Relaxed structures from a DFT study of an O vacancy near the interface of amorphous SiO2 on amorphous InGaZnO4 (model 2)

They can include metastable forms and reference structures, such as a clean host or a free molecule. Learned potentials proposed many of the starting structures, and made any amorphous part.

A periodic cell (Ga20In20O149Si35Zn20, charge +1, net moment 1 μB), relaxed in r2SCAN:
244
Lattice="11 0 0 0 11 0 0 0 26.7144" pbc="T T T"
In 8.305 5.796 0.037
In 10.955 9.058 0.059
Zn 8.957 1.197 0.243
O 6.918 1.471 0.18
O 3.502 9.074 0.187
O 7.174 3.978 0.526
Zn 10.669 3.562 0.596
O 6.602 6.906 0.71
O 6.776 9.505 0.875
Zn 5.843 0.17 1.001
O 9.703 10.583 0.959
Ga 2.497 10.539 1.135
Zn 2.617 7.585 1.259
O 9.698 7.861 1.29
Zn 2.319 2.559 1.742
O 3.899 6.237 1.674
O 4.172 0.103 1.816
O 9.489 2.458 1.781
O 1.396 9.197 1.83
O 0.989 4.099 1.978
O 9.005 5.378 2.044
O 1.573 0.867 2.18
In 8.459 9.266 2.241
Zn 10.655 6.596 2.333
Zn 10.518 0.76 2.427
In 7.829 3.487 2.562
In 5.656 6.678 2.579
O 1.44 6.852 2.938
O 3.431 3.319 3.057
In 2.777 5.26 3.168
O 6.547 2.066 3.387
O 7.404 7.685 3.399
Ga 4.509 10.315 3.482
O 8.887 10.87 3.493
O 6.7 5.109 3.645
Ga 1.592 8.609 3.642
In 0.009 3.62 3.733
O 3.505 8.787 3.7
O 6.316 10.247 3.744
Ga 8.436 6.049 3.788
Zn 4.769 2.422 4.077
O 0.087 1.663 4.242
Zn 1.867 0.886 4.286
O 9.1 4.123 4.329
Ga 7.338 0.713 4.394
O 4.384 6.268 4.399
O 10.009 6.811 4.372
O 3.814 0.65 4.562
O 0.868 10.041 4.623
Zn 10.04 0.071 5.116
O 1.437 4.679 5.093
Zn 6.873 8.709 5.058
Ga 5.672 5.182 5.339
Ga 3.702 7.73 5.432
O 1.79 7.794 5.518
O 8.627 1.389 5.612
O 4.496 3.682 5.653
O 5.034 9.009 5.941
O 8.34 9.587 5.99
Ga 2.693 3.674 6.107
In 0.205 6.364 6.059
O 6.649 6.784 6.091
O 2.16 1.906 6.213
O 6.181 0.986 6.25
In 8.94 3.334 6.29
O 6.953 4.251 6.422
Ga 1.089 9.502 6.439
In 4.362 0.012 6.533
O 9.505 5.343 6.978
O 4.045 6.648 6.999
O 10.925 10.97 6.957
Zn 7.877 0.425 7.24
O 2.696 9.858 7.231
Zn 6.123 2.685 7.327
Ga 7.728 5.848 7.273
Ga 0.8 1.505 7.392
O 10.897 8.331 7.404
Zn 5.582 7.799 7.481
Ga 9.095 8.858 7.454
O 10.659 2.981 7.772
O 2.669 4.095 7.936
O 8.016 2.308 8.073
O 1.169 6.189 8.108
O 8.244 7.475 8.341
Ga 3.064 5.985 8.357
O 4.372 0.601 8.602
Zn 0.634 4.435 8.74
O 8.516 10.189 8.662
Zn 3.396 2.432 8.789
O 1.65 1.405 9.012
O 7.251 5.293 9.019
O 5.458 2.95 9.133
O 5.456 8.799 9.051
Ga 9.26 2.857 9.228
Ga 0.777 7.825 9.176
In 3.481 9.712 9.174
O 2.709 7.685 9.589
Ga 8.844 6.184 9.732
Zn 10.176 10.547 9.685
Ga 5.755 4.614 9.842
O 4.189 5.628 9.82
O 0.882 9.616 9.93
O 9.64 4.47 10.079
In 7.253 8.951 10.087
O 9.963 1.476 10.199
O 10.445 7.115 10.183
Ga 0.785 1.974 10.492
In 5.082 1.196 10.65
O 1.14 3.84 10.682
O 3.479 2.518 10.781
Ga 3.783 7.065 11.125
O 8.008 7.103 11.135
O 3.698 10.571 11.129
O 9.144 9.652 11.216
O 6.49 10.682 11.273
Ga 2.846 3.99 11.564
O 5.942 4.654 11.674
Zn 10.74 4.742 11.812
O 5.446 7.706 11.803
In 1.732 10.114 11.858
O 0.831 1.014 12.004
In 8.317 0.276 12.175
O 3.019 5.732 12.224
In 9.802 7.906 12.181
O 2.914 8.362 12.387
In 4.828 9.527 12.614
O 8.271 2.237 12.664
In 6.837 6.263 12.692
Zn 6.541 3.244 12.761
O 10.955 6.319 12.813
O 5.399 1.786 13.057
Zn 1.579 7.17 13.245
O 2.691 3.439 13.337
O 10.531 3.406 13.324
O 0.428 9.02 13.387
O 7.954 4.52 13.616
In 1.194 2.007 13.776
Si 8.979 3.261 13.759
O 8.304 7.45 13.763
O 2.099 10.94 13.933
O 8.526 10.46 14.001
In 3.486 5.088 14.247
O 5.38 10.461 14.3
O 5.377 6.106 14.393
Si 5.327 1.048 14.515
Si 1.041 9.948 14.619
O 2.297 6.583 15.112
O 3.982 1.506 15.307
O 8.917 2.659 15.286
Si 8.393 7.618 15.342
O 10.852 10.842 15.264
Si 9.291 10.379 15.378
O 6.525 1.623 15.494
O 1.509 2.574 15.681
Si 5.459 7.025 15.749
O 4.293 8.143 15.74
O 1.731 9.046 15.764
O 9.293 8.823 15.888
O 6.898 7.7 15.958
O 9.09 6.287 16.085
Si 2.725 7.831 16.082
Si 7.956 1.74 16.23
Si 3.01 2.437 16.154
O 3.78 3.972 16.168
O 8.611 0.297 16.512
O 5.199 6.025 16.995
Si 4.567 4.629 17.464
Si 9.173 5.829 17.57
O 2.991 2.013 17.697
O 7.921 2.373 17.735
O 2.634 7.558 17.668
O 5.741 3.659 17.952
O 8.057 4.926 18.145
O 0.6 0.861 18.47
O 10.325 6.327 18.48
Si 7.221 3.546 18.554
O 3.543 4.855 18.662
Si 1.885 1.83 18.842
Si 2.646 7.952 19.234
O 1.302 3.26 19.337
O 9.775 9.806 19.38
O 3.016 9.493 19.511
Si 10.765 0.093 19.643
O 1.183 7.574 19.813
O 2.786 1.13 19.993
Si 10.9 6.661 20.018
O 3.689 7.047 20.061
O 7.257 3.5 20.156
Si 3.822 5.447 20.155
O 9.854 1.187 20.444
O 5.328 5.172 20.594
O 0.911 10.495 20.63
Si 2.508 10.641 20.551
O 0.183 5.225 20.687
O 9.774 7.542 20.747
Si 1.291 4.022 20.767
Si 9.267 9.085 20.785
O 2.716 4.734 21.089
O 7.671 9.108 21.089
Si 6.458 4.307 21.349
Si 9.324 0.687 21.907
O 1.003 2.881 21.861
O 7.704 0.599 22.015
O 9.799 10.095 21.977
O 3.131 10.535 22.003
O 7.401 5.318 22.149
O 5.71 3.239 22.277
Si 7.173 10.067 22.337
O 5.584 9.917 22.392
O 9.971 1.651 23.019
Si 4.31 10.632 23.077
Si 0.434 2.319 23.26
O 8.656 7.396 23.334
O 9.637 5.035 23.379
O 4.769 1.118 23.474
Si 8.215 5.829 23.469
Si 5.196 2.648 23.671
O 7.789 9.75 23.806
O 1.327 1.231 24.072
O 3.854 3.401 24.226
O 0.486 3.547 24.287
O 0.919 6.068 24.289
Si 8.8 8.617 24.399
O 3.76 9.917 24.398
Si 10.759 4.957 24.514
O 6.373 2.835 24.773
O 10.258 9.075 24.828
O 7.488 5.55 24.85
O 3.206 7.346 24.855
Si 2.016 6.406 25.431
O 5.547 8.398 25.428
Si 3.953 8.681 25.407
Si 1.151 1.279 25.7
Si 3.385 3.549 25.765
O 8.104 8.09 25.798
O 2.667 4.977 25.969
O 10.175 4.973 26.043
O 10.729 1.864 26.202
O 2.326 2.367 26.296
O 1.476 10.815 26.293
Si 6.295 2.923 26.395
Si 6.678 8.263 26.544
O 1.256 7.193 26.616
O 4.691 3.203 26.705

A periodic cell (Ga20In20O149Si35Zn20), relaxed in r2SCAN:
244
Lattice="11 0 0 0 11 0 0 0 26.7144" pbc="T T T"
In 8.317 5.77 0.029
In 10.982 9.042 0.068
Zn 8.982 1.171 0.237
O 6.931 1.44 0.184
O 3.522 9.074 0.198
O 7.198 3.946 0.512
Zn 10.681 3.545 0.6
O 6.622 6.887 0.708
O 6.793 9.486 0.892
Zn 5.858 0.151 1.029
O 9.729 10.562 0.96
Ga 2.511 10.538 1.149
Zn 2.638 7.58 1.273
O 9.732 7.841 1.3
Zn 2.334 2.552 1.742
O 3.912 6.226 1.682
O 4.185 0.094 1.844
O 9.499 2.43 1.774
O 1.42 9.19 1.848
O 0.996 4.081 1.992
O 9.012 5.354 2.036
O 1.583 0.864 2.198
In 8.487 9.239 2.243
Zn 10.675 6.56 2.337
Zn 10.527 0.748 2.441
In 7.836 3.457 2.553
In 5.671 6.663 2.579
O 1.46 6.837 2.946
O 3.471 3.312 3.035
In 2.796 5.244 3.188
O 6.551 2.04 3.396
O 7.421 7.661 3.394
Ga 4.51 10.309 3.516
O 8.896 10.866 3.473
O 6.704 5.082 3.635
Ga 1.607 8.588 3.664
O 3.516 8.778 3.732
In 0.024 3.592 3.753
Ga 8.444 6.015 3.782
O 6.317 10.227 3.767
Zn 4.77 2.399 4.097
Zn 1.862 0.861 4.319
O 0.084 1.633 4.279
O 9.095 4.072 4.315
Ga 7.356 0.684 4.381
O 4.393 6.256 4.409
O 10.027 6.761 4.362
O 3.808 0.636 4.601
O 0.868 10.014 4.654
O 1.454 4.645 5.11
Zn 6.875 8.674 5.061
Zn 10.024 10.995 5.144
Ga 5.678 5.155 5.334
Ga 3.723 7.715 5.462
O 1.806 7.766 5.532
O 8.617 1.331 5.635
O 4.488 3.667 5.66
O 8.414 9.527 5.899
O 5.059 8.992 5.98
In 0.213 6.33 6.064
O 6.649 6.745 6.074
Ga 2.697 3.647 6.151
O 6.157 0.983 6.307
O 2.168 1.876 6.276
In 8.941 3.284 6.285
O 6.957 4.21 6.405
Ga 1.109 9.469 6.47
In 4.353 10.996 6.593
O 9.518 5.276 6.934
O 4.054 6.632 7.023
O 10.936 10.935 7.008
Ga 7.747 5.804 7.245
Zn 7.834 0.435 7.272
O 2.712 9.816 7.273
Zn 6.106 2.693 7.374
O 10.901 8.293 7.397
Ga 9.09 8.81 7.4
Ga 0.807 1.47 7.45
Zn 5.62 7.755 7.513
O 10.652 2.935 7.823
O 2.662 4.073 7.978
O 8.012 2.308 8.095
O 1.152 6.153 8.126
O 8.257 7.419 8.255
Ga 3.052 5.989 8.379
O 8.508 10.155 8.585
O 4.339 0.565 8.684
Zn 0.66 4.383 8.748
Zn 3.399 2.398 8.849
O 7.223 5.288 8.997
O 1.612 1.377 9.097
O 5.387 2.98 9.139
O 5.478 8.759 9.086
Ga 0.746 7.788 9.181
In 3.519 9.662 9.234
Ga 9.246 2.867 9.254
O 2.672 7.668 9.597
Zn 10.174 10.522 9.563
Ga 8.769 6.233 9.733
Ga 5.729 4.629 9.841
O 4.184 5.667 9.829
O 0.864 9.61 9.869
O 9.588 4.496 10.071
In 7.225 9.124 10.136
O 10.393 7.124 10.197
O 9.916 1.456 10.269
Ga 0.762 1.934 10.59
O 1.091 3.8 10.722
In 5.015 1.13 10.813
O 3.429 2.458 10.845
O 6.74 0.034 10.978
O 7.893 7.204 11.082
Ga 3.737 7.026 11.168
O 9.169 9.696 11.155
O 3.7 10.442 11.245
Ga 2.78 3.913 11.643
O 5.914 4.731 11.666
Zn 10.663 4.776 11.757
In 1.625 10.058 11.794
In 8.52 0.503 11.977
O 5.266 7.792 11.997
O 0.791 0.995 12.142
O 2.988 5.652 12.249
In 9.698 7.954 12.19
O 2.674 8.21 12.349
O 8.257 2.42 12.616
In 6.76 6.376 12.696
Zn 6.511 3.329 12.752
O 10.783 6.306 12.819
O 5.388 1.845 13.057
In 4.313 9.384 13.083
O 10.495 3.506 13.34
Zn 1.425 7.036 13.282
O 2.599 3.394 13.416
O 0.323 9.004 13.354
O 7.904 4.666 13.615
O 8.206 7.586 13.735
Si 8.925 3.416 13.755
O 8.649 10.757 13.85
In 1 2.084 13.89
O 2.338 10.561 13.852
In 3.477 5.045 14.274
O 5.484 10.495 14.26
O 5.345 6.083 14.401
Si 5.378 1.072 14.503
Si 1.069 9.853 14.554
O 2.225 6.503 15.127
O 10.982 10.945 15.096
Si 9.367 10.529 15.228
O 4.008 1.47 15.299
O 8.886 2.807 15.27
Si 8.354 7.711 15.337
O 6.558 1.658 15.481
O 4.181 8.157 15.559
Si 5.415 7.072 15.708
O 9.262 8.984 15.725
O 1.528 2.47 15.769
O 1.573 8.936 15.782
O 6.816 7.813 15.896
O 9.057 6.431 16.039
Si 2.646 7.776 16.066
Si 7.99 1.829 16.215
Si 3.057 2.392 16.181
O 3.786 3.947 16.182
O 8.754 0.429 16.415
O 5.069 6.123 16.966
Si 9.471 5.554 17.328
Si 4.575 4.673 17.456
O 3.068 1.967 17.724
O 7.919 2.406 17.729
O 2.689 7.566 17.652
O 5.803 3.772 17.9
O 8.124 5.013 18.065
O 10.306 6.449 18.388
O 0.655 0.839 18.48
Si 7.306 3.68 18.491
O 3.561 4.847 18.673
Si 1.937 1.811 18.856
Si 2.647 7.949 19.225
O 1.35 3.241 19.325
O 9.796 9.818 19.378
O 3.023 9.494 19.495
Si 10.795 0.089 19.647
O 1.192 7.57 19.787
Si 10.869 6.668 19.895
O 2.817 1.118 20.031
O 7.283 3.582 20.105
O 3.701 7.056 20.051
Si 3.818 5.456 20.163
O 9.889 1.19 20.447
O 0.16 5.226 20.589
O 5.309 5.186 20.643
Si 2.526 10.621 20.56
Si 1.272 4.046 20.729
O 9.809 7.546 20.745
O 0.93 10.492 20.652
Si 9.291 9.072 20.771
O 2.69 4.762 21.084
O 7.694 9.105 21.09
Si 6.49 4.33 21.321
O 0.983 2.917 21.847
Si 9.348 0.683 21.901
O 7.727 0.599 22.018
O 9.811 10.091 21.974
O 3.155 10.476 22.009
O 7.419 5.339 22.148
O 5.783 3.233 22.264
Si 7.208 10.063 22.337
O 5.618 9.909 22.41
O 9.99 1.644 23.022
Si 4.337 10.624 23.073
Si 0.449 2.329 23.245
O 8.688 7.394 23.348
O 4.771 1.127 23.429
O 9.656 5.027 23.385
Si 8.237 5.83 23.462
Si 5.235 2.645 23.642
O 7.819 9.751 23.813
O 1.348 1.238 24.057
O 3.9 3.408 24.211
O 0.508 3.542 24.292
O 0.937 6.067 24.299
Si 8.828 8.617 24.406
O 3.803 9.939 24.421
Si 10.78 4.952 24.517
O 6.402 2.796 24.764
O 7.505 5.545 24.844
O 10.286 9.072 24.84
O 3.219 7.362 24.854
Si 2.042 6.405 25.431
O 5.565 8.388 25.441
Si 3.974 8.689 25.416
Si 1.176 1.279 25.686
Si 3.417 3.545 25.747
O 8.129 8.091 25.806
O 2.708 4.978 25.956
O 10.197 4.962 26.048
O 10.753 1.853 26.199
O 2.349 2.371 26.282
O 1.507 10.82 26.295
Si 6.316 2.89 26.383
O 1.285 7.183 26.624
Si 6.701 8.25 26.55
O 4.716 3.186 26.692

A periodic cell (Ga20In20O149Si35Zn20, charge +2), relaxed in r2SCAN:
244
Lattice="11 0 0 0 11 0 0 0 26.7144" pbc="T T T"
In 8.361 5.845 0.099
In 10.972 9.053 0.093
O 6.969 1.494 0.167
O 3.493 9.076 0.204
Zn 9.006 1.193 0.253
O 7.238 3.988 0.538
Zn 10.695 3.572 0.616
O 6.638 6.931 0.742
O 6.748 9.518 0.924
Zn 5.869 0.222 0.991
O 9.709 10.566 0.988
Ga 2.513 10.541 1.144
Zn 2.634 7.585 1.282
O 9.697 7.819 1.3
Zn 2.344 2.562 1.711
O 3.911 6.233 1.697
O 4.199 0.091 1.809
O 9.556 2.44 1.844
O 1.396 9.212 1.866
O 1.012 4.095 2.011
O 9.053 5.346 2.098
O 1.584 0.875 2.198
In 8.448 9.237 2.251
Zn 10.675 6.573 2.36
Zn 10.537 0.714 2.461
In 7.868 3.458 2.575
In 5.679 6.646 2.588
O 3.473 3.306 3.018
O 1.45 6.848 2.961
In 2.785 5.237 3.177
O 6.591 2.004 3.352
O 7.429 7.639 3.44
Ga 4.545 10.256 3.451
O 8.925 10.811 3.524
O 6.73 5.066 3.635
In 0.018 3.557 3.742
Ga 1.584 8.598 3.672
O 3.494 8.765 3.722
O 6.346 10.189 3.749
Ga 8.465 6.003 3.83
Zn 4.803 2.377 4.003
Zn 1.915 0.844 4.256
O 0.145 1.623 4.343
Ga 7.357 0.665 4.398
O 9.138 4.087 4.4
O 4.411 6.241 4.418
O 10.025 6.77 4.439
O 3.85 0.609 4.498
O 0.852 10.015 4.697
O 1.503 4.625 5.068
Zn 6.859 8.673 5.078
Zn 10.059 0.031 5.158
Ga 5.717 5.129 5.311
Ga 3.701 7.695 5.447
O 8.634 1.311 5.63
O 4.568 3.625 5.6
O 1.778 7.757 5.553
O 5.023 8.983 5.955
Ga 2.761 3.614 6.081
In 0.23 6.286 6.084
O 6.651 6.715 6.123
O 8.314 9.53 6.054
O 6.172 0.928 6.223
O 2.373 1.788 6.249
In 9.031 3.242 6.364
O 7.033 4.202 6.376
In 4.306 0.03 6.496
Ga 1.082 9.431 6.49
O 3.983 6.646 7.034
O 10.951 10.951 7.105
Zn 7.838 0.357 7.246
Zn 6.127 2.662 7.211
O 9.54 5.327 7.15
Ga 0.893 1.537 7.317
Ga 7.717 5.752 7.301
O 2.687 9.841 7.252
O 10.857 3.029 7.412
O 10.845 8.278 7.427
Zn 5.569 7.732 7.469
Ga 9.017 8.752 7.513
O 2.744 4.044 7.87
O 8.064 2.252 8.05
O 1.108 6.093 8.163
Ga 2.991 5.865 8.329
O 8.155 7.396 8.407
O 4.383 0.566 8.583
Zn 0.129 4.462 8.697
O 8.505 10.136 8.724
Zn 3.337 2.405 8.796
O 5.37 2.997 8.939
O 1.558 1.389 9.035
O 7.226 5.135 9.048
O 5.48 8.736 9.028
In 3.564 9.653 9.146
Zn 10.356 10.724 9.142
Ga 0.704 7.756 9.187
O 2.629 7.714 9.599
Ga 8.569 2.773 9.692
Ga 5.63 4.571 9.82
O 4.102 5.634 9.829
Ga 8.776 6.076 9.762
O 0.701 9.547 9.882
O 9.554 4.327 10.12
O 9.842 1.413 10.236
O 10.384 6.993 10.204
In 7.201 8.856 10.166
In 5.213 1.208 10.499
Ga 0.66 1.971 10.497
O 3.62 2.554 10.758
O 1.068 3.782 10.764
O 7.292 2.102 10.896
O 7.914 6.977 11.14
Ga 3.658 7.068 11.119
O 3.64 10.566 11.073
O 6.366 10.556 11.276
Ga 2.81 3.942 11.54
O 8.891 9.494 11.467
In 8.315 0.42 11.658
O 5.818 4.662 11.679
In 1.662 10.014 11.704
O 5.32 7.792 11.755
O 0.911 0.937 11.947
Zn 10.631 4.524 11.974
O 2.931 5.699 12.23
In 9.716 7.746 12.185
O 2.814 8.319 12.378
Zn 6.559 3.118 12.514
In 6.567 6.33 12.604
In 4.74 9.646 12.619
O 10.853 6.168 12.876
O 5.48 1.751 13.145
O 8.243 3.705 13.118
Zn 1.501 7.054 13.191
O 2.793 3.355 13.307
O 0.331 8.941 13.274
O 10.683 3.005 13.402
In 1.461 1.796 13.75
O 8.861 1.003 13.767
O 8.153 7.114 13.78
O 2.183 10.715 13.869
Si 9.201 2.761 13.957
In 3.412 5.031 14.258
O 5.512 10.445 14.329
O 5.252 6.154 14.359
Si 0.991 9.83 14.487
Si 5.41 1.038 14.589
O 8.726 9.393 14.817
Si 9.271 10.897 15.004
O 10.875 10.904 15.012
O 2.17 6.484 15.128
Si 8.121 7.933 15.142
O 4.027 1.431 15.362
O 6.551 1.671 15.623
O 1.604 2.502 15.647
O 8.919 2.904 15.553
O 4.054 8.189 15.649
Si 5.28 7.143 15.672
O 1.446 8.917 15.731
O 6.652 7.971 15.787
Si 2.529 7.775 16.069
Si 3.079 2.409 16.198
O 3.835 3.96 16.172
O 9.032 7.157 16.314
O 8.706 0.45 16.397
Si 7.95 1.884 16.393
O 5.117 6.149 16.938
Si 4.582 4.715 17.444
Si 9.132 6.211 17.555
O 3.035 2.037 17.748
O 2.504 7.582 17.666
O 7.928 2.438 17.909
O 5.826 3.839 17.93
O 8.101 5.088 17.86
O 0.635 0.878 18.5
Si 7.302 3.77 18.544
O 10.324 6.443 18.513
O 3.568 4.887 18.657
Si 1.914 1.855 18.883
Si 2.611 7.999 19.23
O 1.322 3.288 19.351
O 9.8 9.828 19.413
O 2.99 9.541 19.488
Si 10.79 0.121 19.677
O 1.19 7.613 19.895
O 2.804 1.161 20.046
O 3.703 7.105 19.997
O 7.388 3.848 20.135
Si 3.815 5.509 20.148
Si 10.899 6.704 20.066
O 9.87 1.221 20.457
O 5.306 5.258 20.637
Si 2.521 10.664 20.581
O 0.156 5.245 20.685
O 0.924 10.533 20.679
Si 1.287 4.064 20.773
O 9.772 7.576 20.803
Si 9.284 9.124 20.83
O 2.696 4.815 21.076
O 7.688 9.15 21.119
Si 6.491 4.466 21.378
Si 9.335 0.735 21.924
O 1.021 2.93 21.878
O 7.714 0.648 22.02
O 9.812 10.144 22.01
O 3.158 10.515 22.023
O 7.363 5.491 22.229
O 5.819 3.3 22.254
O 5.608 9.938 22.422
Si 7.191 10.117 22.363
O 9.983 1.699 23.032
Si 4.34 10.675 23.09
Si 0.448 2.36 23.272
O 4.805 1.18 23.408
O 9.619 5.082 23.423
O 8.707 7.479 23.397
Si 8.227 5.927 23.538
Si 5.265 2.698 23.637
O 7.81 9.831 23.837
O 1.345 1.269 24.078
O 3.922 3.449 24.206
O 0.486 3.58 24.306
O 0.917 6.102 24.305
Si 8.823 8.709 24.449
Si 10.761 4.989 24.54
O 3.817 10.004 24.45
O 6.433 2.867 24.757
O 3.189 7.414 24.833
O 7.513 5.647 24.925
O 10.281 9.168 24.873
Si 2.034 6.44 25.427
Si 3.958 8.722 25.417
O 5.545 8.399 25.458
Si 1.187 1.308 25.706
Si 3.44 3.588 25.744
O 8.119 8.19 25.843
O 2.718 5.017 25.945
O 10.202 4.994 26.081
O 10.766 1.884 26.23
O 2.37 2.407 26.287
O 1.508 10.848 26.307
Si 6.353 2.955 26.38
O 1.278 7.202 26.635
Si 6.68 8.29 26.57
O 4.747 3.237 26.685

A periodic cell (Ga20In20O149Si35Zn20, charge +1, net moment 1 μB), relaxed in r2SCAN:
244
Lattice="11 0 0 0 11 0 0 0 26.7144" pbc="T T T"
O 4.717 3.184 0.001
In 8.308 5.747 0.001
In 10.99 9.043 0.069
Zn 8.986 1.179 0.241
O 6.936 1.434 0.202
O 3.539 9.081 0.204
O 7.206 3.931 0.516
Zn 10.696 3.55 0.592
O 6.624 6.868 0.707
O 6.798 9.466 0.892
Zn 5.845 0.119 0.983
O 9.732 10.569 0.962
Ga 2.52 10.538 1.155
Zn 2.651 7.588 1.27
O 9.753 7.865 1.329
Zn 2.35 2.551 1.735
O 3.915 6.226 1.688
O 4.193 0.101 1.849
O 9.528 2.444 1.802
O 1.436 9.191 1.859
O 1.01 4.093 1.993
O 9.018 5.362 2.029
O 1.59 0.866 2.217
In 8.492 9.249 2.239
Zn 10.691 6.555 2.32
Zn 10.543 0.74 2.437
In 7.845 3.466 2.551
In 5.677 6.661 2.573
O 1.462 6.836 2.962
O 3.445 3.3 3.076
In 2.793 5.243 3.18
O 6.563 2.064 3.421
O 7.419 7.668 3.392
Ga 4.52 10.316 3.518
O 8.909 10.876 3.471
O 6.715 5.09 3.633
In 0.017 3.572 3.722
Ga 1.612 8.59 3.666
O 3.523 8.786 3.746
Ga 8.453 6.03 3.766
O 6.326 10.237 3.777
Zn 4.777 2.401 4.107
Zn 1.873 0.865 4.316
O 0.095 1.636 4.313
O 9.111 4.077 4.316
Ga 7.375 0.69 4.365
O 4.395 6.257 4.407
O 10.028 6.769 4.367
O 3.817 0.636 4.609
O 0.874 10.015 4.66
O 1.439 4.636 5.114
Zn 6.877 8.68 5.057
Zn 10.029 10.997 5.147
Ga 5.684 5.162 5.325
Ga 3.729 7.72 5.458
O 1.808 7.766 5.54
O 8.613 1.329 5.642
O 4.493 3.677 5.67
O 8.427 9.525 5.882
O 5.064 8.998 5.988
Ga 2.697 3.652 6.143
In 0.216 6.329 6.052
O 6.647 6.751 6.071
O 6.146 0.995 6.328
O 2.195 1.874 6.292
In 8.944 3.286 6.275
O 6.969 4.218 6.389
Ga 1.114 9.471 6.47
In 4.352 0 6.601
O 9.525 5.277 6.931
O 4.052 6.641 7.021
O 10.94 10.937 7.016
Ga 7.753 5.808 7.231
Zn 7.821 0.451 7.277
O 2.713 9.82 7.278
Ga 0.815 1.472 7.443
Zn 6.1 2.714 7.356
O 10.901 8.302 7.397
Ga 9.09 8.816 7.388
Zn 5.623 7.754 7.51
O 10.654 2.933 7.807
O 2.649 4.084 7.969
O 8.01 2.326 8.091
O 1.144 6.16 8.12
O 8.255 7.425 8.238
Ga 3.043 5.997 8.367
O 8.5 10.16 8.57
O 4.335 0.561 8.7
Zn 0.656 4.386 8.73
Zn 3.4 2.404 8.839
O 7.218 5.298 8.982
O 1.612 1.38 9.093
O 5.36 3.011 9.098
O 5.476 8.754 9.084
Ga 9.252 2.876 9.241
Ga 0.736 7.797 9.173
In 3.522 9.659 9.236
Zn 10.165 10.526 9.546
O 2.658 7.681 9.587
Ga 8.758 6.243 9.718
Ga 5.715 4.644 9.819
O 4.173 5.687 9.817
O 0.846 9.617 9.871
O 9.594 4.508 10.042
In 7.218 9.136 10.126
O 10.376 7.141 10.18
O 9.921 1.462 10.252
Ga 0.766 1.933 10.585
O 1.087 3.799 10.7
In 4.98 1.11 10.847
O 3.427 2.463 10.832
O 6.729 0.055 10.932
O 7.872 7.216 11.062
O 9.144 9.706 11.135
Ga 3.723 7.024 11.168
O 3.68 10.42 11.25
Ga 2.765 3.906 11.639
O 5.903 4.741 11.639
Zn 10.658 4.776 11.733
In 1.611 10.05 11.79
In 8.499 0.525 11.941
O 5.243 7.801 11.998
O 0.804 0.998 12.136
O 2.976 5.641 12.237
In 9.679 7.961 12.175
O 2.643 8.192 12.336
O 8.24 2.448 12.552
Zn 6.492 3.343 12.737
In 6.739 6.38 12.682
O 10.764 6.307 12.786
O 5.368 1.855 13.023
In 4.263 9.353 13.132
O 10.477 3.501 13.295
Zn 1.4 7.022 13.276
O 0.29 9.015 13.317
O 2.563 3.387 13.402
O 7.882 4.67 13.588
Si 8.907 3.421 13.719
O 8.21 7.557 13.713
O 2.328 10.518 13.85
O 8.626 10.796 13.809
In 0.959 2.085 13.897
O 5.47 10.512 14.219
In 3.438 5.031 14.274
O 5.299 6.078 14.36
Si 5.361 1.085 14.478
Si 1.032 9.843 14.537
O 10.963 10.969 15.048
O 2.178 6.485 15.11
O 8.885 2.794 15.218
Si 9.34 10.563 15.189
O 3.989 1.483 15.269
Si 8.301 7.748 15.313
O 6.544 1.686 15.435
O 4.11 8.155 15.485
Si 5.364 7.088 15.652
O 9.232 9.016 15.663
O 1.517 2.471 15.761
O 6.729 7.901 15.777
O 1.496 8.907 15.764
Si 2.589 7.763 16.047
Si 7.974 1.853 16.186
Si 3.046 2.395 16.174
O 3.77 3.957 16.163
O 8.929 6.51 16.155
O 8.729 0.446 16.383
O 5.066 6.137 16.92
Si 4.572 4.687 17.434
O 2.692 7.575 17.628
O 3.067 1.975 17.714
O 7.905 2.421 17.695
Si 8.834 6.382 17.79
O 5.788 3.77 17.869
O 8.098 4.993 18.13
O 0.668 0.848 18.489
Si 7.281 3.667 18.495
O 10.318 6.36 18.452
O 3.566 4.872 18.653
Si 1.952 1.817 18.867
Si 2.665 7.952 19.209
O 1.379 3.247 19.348
O 9.818 9.816 19.392
O 3.033 9.499 19.468
Si 10.813 0.094 19.659
O 1.218 7.564 19.777
Si 10.904 6.656 19.936
O 2.846 1.114 20.025
O 3.731 7.067 20.027
O 7.242 3.503 20.105
Si 3.849 5.467 20.147
O 9.905 1.192 20.459
Si 2.548 10.617 20.55
O 5.347 5.197 20.608
O 0.217 5.236 20.661
O 0.952 10.498 20.657
Si 1.319 4.048 20.754
O 9.855 7.553 20.786
Si 9.321 9.074 20.791
O 2.747 4.759 21.086
O 7.723 9.103 21.111
Si 6.489 4.307 21.31
Si 9.371 0.687 21.916
O 1.043 2.914 21.873
O 9.838 10.096 21.992
O 3.18 10.45 21.995
O 7.751 0.598 22.051
O 7.449 5.302 22.122
O 5.752 3.255 22.277
O 5.644 9.907 22.431
Si 7.233 10.059 22.356
O 10.019 1.652 23.032
Si 4.349 10.616 23.069
Si 0.479 2.329 23.256
O 4.758 1.127 23.425
O 9.668 5.005 23.391
Si 8.244 5.8 23.447
O 8.692 7.367 23.354
Si 5.219 2.642 23.646
O 7.838 9.732 23.834
O 1.367 1.234 24.08
O 3.888 3.401 24.233
O 0.529 3.537 24.316
O 0.943 6.066 24.312
Si 8.841 8.588 24.409
O 3.81 9.935 24.422
Si 10.792 4.945 24.519
O 6.387 2.777 24.774
O 7.497 5.511 24.824
O 10.299 9.04 24.848
O 3.224 7.358 24.875
Si 2.044 6.402 25.445
O 5.574 8.381 25.443
Si 3.983 8.688 25.417
Si 1.18 1.278 25.702
Si 3.417 3.545 25.766
O 8.143 8.054 25.816
O 2.706 4.976 25.983
O 10.201 4.963 26.053
O 10.757 1.852 26.218
O 2.35 2.369 26.315
O 1.505 10.819 26.316
Si 6.312 2.879 26.389
Si 6.71 8.23 26.547
O 1.287 7.18 26.643
